Relaxed structures: Fm-3m SrF2(111) on Pnma SrV2O6(100)

6 cells of SrF2(111) on 2 of SrV2O6(100), with [1-21] along [010]; the film is strained by +3.1% and +2.4% in the plane and −2.3% along its normal. The learned potential PET-MAD placed the film on the substrate, for up to three pairs of terminations. DFT then relaxed up to 6 Å on each side of the interface, with the rest of the substrate held and the rest of the film rigid, and the same atoms of each slab alone.

The interface (72 F, 96 O, 52 Sr and 32 V atoms), relaxed in r2SCAN+rVV10:
252
Lattice="7.2916 0 0 0 12.5364 0 0 0 56" pbc="T T F"
O 2.731 7.79 7.118
O 6.376 7.79 7.118
V 2.733 8.053 8.666
V 6.379 8.053 8.666
O 2.732 9.717 8.961
O 6.378 9.717 8.961
O 0.909 7.604 9.093
O 4.555 7.604 9.093
O 2.734 0.281 9.732
O 6.38 0.281 9.732
Sr 0.91 11.001 10.056
Sr 4.555 11.001 10.056
O 2.733 7.029 10.546
O 6.379 7.029 10.546
O 2.738 2.771 10.755
O 6.384 2.771 10.755
V 0.913 7.399 11.008
V 4.559 7.399 11.008
V 2.734 1.184 11.123
V 6.38 1.184 11.123
O 0.911 0.877 11.646
O 4.557 0.877 11.646
O 0.915 8.892 11.602
O 4.561 8.892 11.602
O 2.733 11.16 11.892
O 6.379 11.16 11.892
O 0.912 6.295 12.327
O 4.558 6.295 12.327
Sr 2.733 4.689 12.366
Sr 6.379 4.689 12.366
O 2.733 1.16 13.201
O 6.379 1.16 13.201
O 0.911 3.212 13.297
O 4.557 3.212 13.297
V 2.734 10.917 13.524
V 6.379 10.917 13.524
V 0.909 1.587 13.56
V 4.555 1.587 13.56
O 2.735 9.302 13.845
O 6.381 9.302 13.845
O 0.912 11.394 13.852
O 4.557 11.394 13.852
O 2.734 5.989 14.522
O 6.38 5.989 14.522
Sr 0.911 7.787 14.794
Sr 4.557 7.787 14.794
O 0.911 1.328 15.209
O 4.557 1.328 15.209
O 2.734 11.711 15.404
O 6.38 11.711 15.404
O 2.734 3.578 15.623
O 6.38 3.578 15.623
V 0.911 11.422 15.886
V 4.557 11.422 15.886
V 2.734 5.154 15.995
V 6.38 5.154 15.995
O 0.911 9.846 16.258
O 4.557 9.846 16.258
O 0.911 5.443 16.476
O 4.557 5.443 16.476
O 2.734 7.596 16.672
O 6.38 7.596 16.672
Sr 2.734 1.518 17.087
Sr 6.38 1.518 17.087
O 0.911 12.257 17.358
O 4.557 12.257 17.358
O 2.734 5.152 18.043
O 6.38 5.152 18.043
O 0.911 3.062 18.092
O 4.557 3.062 18.092
V 2.734 7.85 18.325
V 6.38 7.85 18.325
V 0.911 4.686 18.387
V 4.557 4.686 18.387
O 2.734 9.475 18.62
O 6.38 9.475 18.62
O 0.911 7.384 18.67
O 4.557 7.384 18.67
O 2.734 0.279 19.354
O 6.38 0.279 19.354
Sr 0.911 11.018 19.625
Sr 4.557 11.018 19.625
O 0.911 4.941 20.04
O 4.557 4.941 20.04
O 2.734 7.093 20.236
O 6.38 7.093 20.236
O 2.734 2.69 20.454
O 6.38 2.69 20.454
V 0.911 7.383 20.717
V 4.557 7.383 20.717
V 2.734 1.114 20.826
V 6.38 1.114 20.826
O 0.911 8.958 21.089
O 4.557 8.958 21.089
O 0.911 0.825 21.308
O 4.557 0.825 21.308
O 2.734 11.209 21.504
O 6.38 11.209 21.504
Sr 2.734 4.75 21.918
Sr 6.38 4.75 21.918
O 0.911 6.547 22.19
O 4.557 6.547 22.19
O 2.734 1.126 22.871
O 6.38 1.126 22.866
O 0.911 3.223 22.871
O 4.556 3.222 22.871
V 0.91 1.61 23.204
V 4.558 1.609 23.204
V 2.734 10.975 23.155
V 6.378 10.972 23.155
O 2.736 9.348 23.421
O 6.373 9.345 23.418
O 0.91 11.408 23.509
O 4.556 11.413 23.508
O 6.378 6.247 24.337
O 2.726 6.25 24.339
Sr 0.906 7.879 24.315
Sr 4.553 7.87 24.326
O 0.901 1.389 24.843
O 4.565 1.388 24.844
O 2.73 3.64 25.062
O 6.374 3.634 25.051
O 2.733 11.684 25.081
O 6.379 11.675 25.076
V 2.725 5.137 25.644
V 6.374 5.128 25.638
V 0.908 11.37 25.597
V 4.558 11.372 25.597
O 0.911 9.78 25.943
O 4.556 9.782 25.943
O 0.902 5.513 26.117
O 4.551 5.522 26.114
Sr 2.731 1.506 26.69
Sr 6.379 1.527 26.751
O 0.903 12.259 26.996
O 4.562 12.26 26.998
O 6.372 4.932 27.54
O 2.725 4.98 27.55
O 4.529 2.871 27.746
O 0.932 2.865 27.769
V 0.905 4.539 27.971
V 4.543 4.54 27.961
O 0.893 4.928 29.504
O 4.555 4.922 29.496
F 6.325 1.809 30.912
F 2.665 12.33 30.986
F 2.673 8.147 31.074
F 6.312 10.223 31.069
F 2.687 3.862 31.287
F 6.33 6.103 31.311
Sr 1.453 10.217 31.843
Sr 5.104 12.3 31.84
Sr 1.449 1.85 31.865
Sr 5.108 3.959 31.874
Sr 1.461 6.023 31.866
Sr 5.092 8.133 31.879
F 3.868 10.248 32.635
F 0.234 12.311 32.632
F 3.931 1.798 32.65
F 0.206 3.88 32.658
F 3.862 6.063 32.667
F 0.263 8.185 32.66
F 1.466 1.844 34.306
F 5.094 3.947 34.327
F 1.443 6.031 34.318
F 5.1 8.143 34.313
F 1.464 10.234 34.298
F 5.116 12.294 34.298
Sr 3.889 1.857 35.096
Sr 0.239 3.947 35.099
Sr 3.883 6.036 35.1
Sr 0.242 8.128 35.095
Sr 3.884 10.222 35.097
Sr 0.24 12.303 35.097
F 6.315 1.858 35.879
F 2.669 3.948 35.879
F 6.315 6.037 35.879
F 2.669 8.127 35.879
F 6.315 10.216 35.879
F 2.669 12.305 35.879
F 3.889 1.86 37.57
F 0.243 3.95 37.57
F 3.889 6.039 37.57
F 0.243 8.129 37.57
F 3.889 10.218 37.57
F 0.243 12.307 37.57
Sr 6.318 1.86 38.353
Sr 2.672 3.95 38.353
Sr 6.318 6.039 38.353
Sr 2.672 8.129 38.353
Sr 6.318 10.218 38.353
Sr 2.672 12.307 38.353
F 1.454 1.858 39.138
F 5.099 3.948 39.138
F 1.454 6.037 39.138
F 5.099 8.127 39.138
F 1.454 10.216 39.138
F 5.099 12.305 39.138
F 6.319 1.86 40.828
F 2.673 3.95 40.828
F 6.319 6.039 40.828
F 2.673 8.129 40.828
F 6.319 10.218 40.828
F 2.673 12.307 40.828
Sr 1.457 1.86 41.611
Sr 5.102 3.95 41.611
Sr 1.457 6.039 41.611
Sr 5.102 8.129 41.611
Sr 1.457 10.218 41.611
Sr 5.102 12.307 41.611
F 3.884 1.858 42.396
F 0.238 3.948 42.396
F 3.884 6.037 42.396
F 0.238 8.127 42.396
F 3.884 10.216 42.396
F 0.238 12.305 42.396
F 1.458 1.86 44.086
F 5.104 3.95 44.086
F 1.458 6.039 44.086
F 5.104 8.129 44.086
F 1.458 10.218 44.086
F 5.104 12.307 44.086
Sr 3.882 1.86 44.871
Sr 0.236 3.949 44.871
Sr 3.882 6.039 44.871
Sr 0.236 8.128 44.871
Sr 3.882 10.218 44.871
Sr 0.236 12.307 44.871
F 6.314 1.859 45.662
F 2.668 3.948 45.662
F 6.314 6.038 45.662
F 2.668 8.127 45.662
F 6.314 10.216 45.662
F 2.668 12.306 45.662
F 3.892 1.858 47.323
F 0.247 3.947 47.323
F 3.892 6.037 47.323
F 0.247 8.126 47.323
F 3.892 10.215 47.323
F 0.247 12.305 47.323
Sr 6.318 1.855 48.109
Sr 2.673 3.945 48.109
Sr 6.318 6.034 48.109
Sr 2.673 8.124 48.109
Sr 6.318 10.213 48.109
Sr 2.673 12.302 48.109
F 1.46 1.856 48.864
F 5.106 3.946 48.864
F 1.46 6.035 48.864
F 5.106 8.124 48.864
F 1.46 10.214 48.864
F 5.106 12.303 48.864

The strained slab of Fm-3m SrF2(111) alone (72 F and 36 Sr atoms), relaxed in r2SCAN+rVV10:
108
Lattice="7.2916 0 0 0 12.5364 0 0 0 32" pbc="T T F"
F 6.297 1.869 7.12
F 2.651 3.958 7.119
F 6.296 6.048 7.119
F 2.646 8.14 7.123
F 6.299 10.224 7.119
F 2.65 12.315 7.12
Sr 1.435 1.866 7.872
Sr 5.082 3.957 7.872
Sr 1.436 6.046 7.873
Sr 5.082 8.135 7.874
Sr 1.437 10.222 7.871
Sr 5.081 12.313 7.874
F 3.864 1.866 8.662
F 0.217 3.956 8.659
F 3.863 6.046 8.662
F 0.215 8.132 8.662
F 3.865 10.227 8.66
F 0.217 12.312 8.661
F 1.441 1.867 10.319
F 5.086 3.956 10.319
F 1.441 6.045 10.32
F 5.084 8.135 10.319
F 1.441 10.223 10.318
F 5.085 12.314 10.32
Sr 3.866 1.867 11.113
Sr 0.22 3.955 11.112
Sr 3.865 6.046 11.112
Sr 0.22 8.133 11.113
Sr 3.866 10.224 11.112
Sr 0.221 12.312 11.111
F 6.295 1.865 11.896
F 2.65 3.955 11.896
F 6.295 6.044 11.896
F 2.65 8.134 11.896
F 6.295 10.223 11.896
F 2.65 12.312 11.896
F 3.869 1.867 13.587
F 0.223 3.957 13.587
F 3.869 6.046 13.587
F 0.223 8.136 13.587
F 3.869 10.225 13.587
F 0.223 12.315 13.587
Sr 6.298 1.867 14.37
Sr 2.652 3.957 14.37
Sr 6.298 6.046 14.37
Sr 2.652 8.136 14.37
Sr 6.298 10.225 14.37
Sr 2.652 12.314 14.37
F 1.434 1.865 15.155
F 5.08 3.955 15.155
F 1.434 6.044 15.155
F 5.08 8.134 15.155
F 1.434 10.223 15.155
F 5.08 12.312 15.155
F 6.3 1.867 16.845
F 2.654 3.957 16.845
F 6.3 6.046 16.845
F 2.654 8.136 16.845
F 6.3 10.225 16.845
F 2.654 12.315 16.845
Sr 1.437 1.867 17.628
Sr 5.083 3.957 17.628
Sr 1.437 6.046 17.628
Sr 5.083 8.136 17.628
Sr 1.437 10.225 17.628
Sr 5.083 12.314 17.628
F 3.865 1.865 18.413
F 0.219 3.955 18.413
F 3.865 6.044 18.413
F 0.219 8.134 18.413
F 3.865 10.223 18.413
F 0.219 12.312 18.413
F 1.439 1.867 20.103
F 5.084 3.957 20.103
F 1.439 6.046 20.103
F 5.084 8.136 20.103
F 1.439 10.225 20.103
F 5.084 12.315 20.103
Sr 3.862 1.867 20.888
Sr 0.216 3.957 20.888
Sr 3.862 6.046 20.888
Sr 0.216 8.135 20.888
Sr 3.862 10.225 20.888
Sr 0.216 12.314 20.888
F 6.295 1.866 21.679
F 2.649 3.955 21.679
F 6.295 6.045 21.679
F 2.649 8.134 21.679
F 6.295 10.223 21.679
F 2.649 12.313 21.679
F 3.873 1.865 23.34
F 0.227 3.954 23.34
F 3.873 6.044 23.34
F 0.227 8.133 23.34
F 3.873 10.222 23.34
F 0.227 12.312 23.34
Sr 6.299 1.862 24.127
Sr 2.653 3.952 24.127
Sr 6.299 6.041 24.127
Sr 2.653 8.131 24.127
Sr 6.299 10.22 24.127
Sr 2.653 12.309 24.127
F 1.441 1.863 24.881
F 5.087 3.953 24.881
F 1.441 6.042 24.881
F 5.087 8.132 24.881
F 1.441 10.221 24.881
F 5.087 12.31 24.881
